Relaxed structures: Fd-3m TiW(100) [bcc (100)] on P42/mnm SnO2(100)

3 cells of TiW(100) on 4 of SnO2(100), with [001] along [001]; the film is strained by +1.1% and −0.1% in the plane and −0.7% along its normal. The learned potential PET-MAD placed the film on the substrate, for up to three pairs of terminations. DFT then relaxed up to 6 Å on each side of the interface, with the rest of the substrate held and the rest of the film rigid, and the same atoms of each slab alone.

The strained slab of Fd-3m TiW(100) [bcc (100)] alone (24 Ti and 24 W atoms), relaxed in r2SCAN+rVV10:
48
Lattice="-6.4097 0 0 -3.2048 -9.5039 0 0 0 25.6" pbc="T T F"
Ti -6.431 -8.673 7.318
Ti -3.217 -5.498 7.318
Ti -6.423 -2.334 7.317
W -3.211 -8.68 7.559
W -6.424 -5.505 7.559
W -3.217 -2.34 7.559
Ti -8.025 -7.09 8.807
Ti -4.82 -3.92 8.807
Ti -1.615 -0.754 8.806
W -4.821 -7.089 8.858
W -1.616 -3.921 8.863
W -4.821 -0.754 8.865
W -6.422 -8.672 10.424
Ti -3.22 -8.671 10.397
Ti -6.423 -5.505 10.396
W -3.219 -5.505 10.424
W -6.423 -2.337 10.426
Ti -3.219 -2.337 10.398
W -8.025 -7.089 12.024
Ti -4.821 -7.088 12.019
W -4.821 -3.922 12.024
Ti -1.616 -3.921 12.018
Ti -4.821 -0.751 12.017
W -1.615 -0.753 12.025
Ti -6.423 -8.673 13.582
W -3.218 -8.673 13.582
W -6.423 -5.505 13.582
Ti -3.218 -5.505 13.582
Ti -6.423 -2.337 13.582
W -3.218 -2.337 13.582
W -4.822 -7.09 15.142
W -1.617 -3.922 15.142
W -4.822 -0.754 15.142
Ti -8.03 -7.091 15.179
Ti -4.825 -3.923 15.179
Ti -1.62 -0.755 15.179
W -6.424 -8.675 16.746
W -3.219 -5.507 16.746
W -6.424 -2.339 16.746
Ti -3.222 -8.675 16.765
Ti -6.426 -5.507 16.765
Ti -3.222 -2.339 16.765
W -8.027 -7.095 18.084
W -4.822 -3.927 18.084
W -1.617 -0.759 18.084
Ti -4.823 -7.08 18.328
Ti -1.618 -3.912 18.328
Ti -4.823 -0.744 18.328
